Relaxed structures from a DFT study of the fcc Rh(111) / C11b MoSi2(110) junction

They can include metastable forms and reference structures, such as a clean host or a free molecule. Learned potentials proposed many of the starting structures, and made any amorphous part.

The stack (5 Mo, 15 Rh and 10 Si atoms), relaxed in r2SCAN under constraints:
30
Lattice="4.5914 0 0 -2.2957 3.9701 0 0 0 34" pbc="T T F"
Rh 3.057 0 6.5
Rh 0.761 1.323 6.5
Rh 3.057 2.647 6.5
Rh 1.527 0 8.712
Rh 3.823 1.323 8.712
Rh 1.527 2.647 8.712
Rh 2.298 1.32 10.904
Rh 0.003 2.637 10.885
Rh 2.294 3.964 10.907
Rh 0.77 1.305 13.128
Rh -1.522 2.652 13.102
Rh 0.745 3.958 13.097
Rh 3.789 1.347 15.293
Rh 1.526 2.697 15.293
Rh 1.506 0.037 15.636
Si 2.716 0.738 17.515
Si 2.578 3.348 17.518
Mo 0.355 2.042 17.584
Si 0.355 0.731 19.773
Mo 2.647 2.039 19.783
Si 0.348 3.349 19.771
Si 2.648 0.735 22.027
Mo 0.352 2.04 22.038
Si 2.646 3.345 22.026
Si 0.351 0.738 24.28
Mo 2.647 2.042 24.28
Si 0.351 3.345 24.28
Si 2.647 0.738 26.533
Mo 0.351 2.042 26.533
Si 2.647 3.345 26.533

The stack (5 Mo, 15 Rh and 10 Si atoms), relaxed in r2SCAN under constraints:
30
Lattice="4.5914 0 0 -2.2957 3.9701 0 0 0 34" pbc="T T F"
Rh 3.057 0 6.5
Rh 0.761 1.323 6.5
Rh 3.057 2.647 6.5
Rh 1.527 0 8.712
Rh 3.823 1.323 8.712
Rh 1.527 2.647 8.712
Rh 2.295 1.322 10.899
Rh 0.002 2.646 10.897
Rh 2.296 3.969 10.898
Rh 3.063 0.001 13.109
Rh 0.766 1.318 13.109
Rh 3.059 2.644 13.096
Rh 1.529 2.647 15.339
Rh -0.772 1.342 15.395
Rh -0.77 3.954 15.384
Si 2.986 0.009 17.408
Si 0.693 1.34 17.409
Mo 2.932 2.662 17.597
Si 0.677 0.01 19.743
Si 2.972 1.343 19.742
Mo 0.679 2.662 19.761
Si 0.675 1.355 21.986
Mo 2.97 2.661 22.013
Si 0.674 3.968 21.986
Si 2.97 1.358 24.248
Mo 0.675 2.661 24.248
Si -1.621 3.964 24.248
Si 0.675 1.358 26.501
Mo 2.97 2.661 26.501
Si 0.675 3.964 26.501

The stack (5 Mo, 15 Rh and 10 Si atoms), relaxed in r2SCAN under constraints:
30
Lattice="4.5914 0 0 -2.2957 3.9701 0 0 0 34" pbc="T T F"
Rh 3.057 0 6.5
Rh 0.761 1.323 6.5
Rh 3.057 2.647 6.5
Rh 1.527 0 8.712
Rh 3.823 1.323 8.712
Rh 1.527 2.647 8.712
Rh 2.297 1.321 10.907
Rh 0.001 2.645 10.908
Rh -2.293 3.968 10.878
Rh 0.762 1.315 13.113
Rh 3.057 2.652 13.112
Rh 0.772 3.968 13.096
Rh -0.785 3.968 15.341
Rh 3.813 1.299 15.389
Rh 1.517 2.667 15.389
Si 2.351 1.319 17.418
Si 0.055 2.648 17.418
Mo -2.186 3.968 17.594
Si 0.068 1.316 19.745
Si 2.364 2.65 19.745
Mo 0.065 3.968 19.763
Si 2.367 1.304 21.989
Si 0.072 2.661 21.989
Mo -2.223 3.968 22.015
Si 0.072 1.301 24.251
Si 2.367 2.665 24.251
Mo 0.072 3.968 24.251
Si 2.367 1.301 26.504
Si 0.072 2.665 26.504
Mo -2.224 3.968 26.504

One of the parted halves (15 Rh atoms), relaxed in r2SCAN with the first 6 atoms held:
15
Lattice="4.5914 0 0 -2.2957 3.9701 0 0 0 34" pbc="T T F"
Rh 3.057 0 6.5
Rh 0.761 1.323 6.5
Rh 3.057 2.647 6.5
Rh 1.527 0 8.712
Rh 3.823 1.323 8.712
Rh 1.527 2.647 8.712
Rh 2.294 1.323 10.913
Rh -0.002 2.647 10.913
Rh 2.294 3.969 10.913
Rh 0.765 1.322 13.118
Rh 3.061 2.645 13.121
Rh 0.765 3.969 13.12
Rh 3.824 1.321 15.293
Rh 1.533 2.646 15.292
Rh -0.765 3.966 15.293

One of the parted halves (5 Mo and 10 Si atoms), relaxed in r2SCAN with the first 6 atoms held:
15
Lattice="4.5914 0 0 -2.2957 3.9701 0 0 0 34" pbc="T T F"
Si 0.351 0.738 24.28
Mo 2.647 2.042 24.28
Si 0.351 3.345 24.28
Si 2.647 0.738 26.533
Mo 0.351 2.042 26.533
Si 2.647 3.345 26.533
Si 2.649 0.762 17.535
Si 2.643 3.323 17.535
Mo 0.351 2.043 17.627
Si 0.351 0.742 19.755
Mo 2.646 2.043 19.804
Si 0.35 3.343 19.755
Si 2.647 0.731 22.026
Mo 0.351 2.042 22.04
Si 2.646 3.353 22.027
